Relaxed point defects in PrMg (Pm-3m)

Each is one defect in a periodic cell, named by the atoms that it adds and removes. Nearby atoms may have rearranged, and its site needn't be the most stable one. Unless it was free, the lattice is the bulk crystal's, which may come from another functional.

One interstitial H atom (HMg4Pr4), relaxed in r2SCAN with the lattice free:
9
Lattice="-3.8458 -3.8457 -4.042 -7.6915 -7.6915 -0.0001 0 7.6913 8.0841" pbc="T T T"
Mg -9.61 -9.578 -2.356
Mg -5.764 -5.732 -1.848
Pr -11.46 -7.728 -0.081
Pr -7.761 -7.728 -0.081
Pr -3.768 -3.736 -0.081
H -1.919 -1.886 -0.081
Mg -9.61 -5.732 1.94
Mg -5.764 -1.886 1.94
Pr -3.915 0.11 3.961
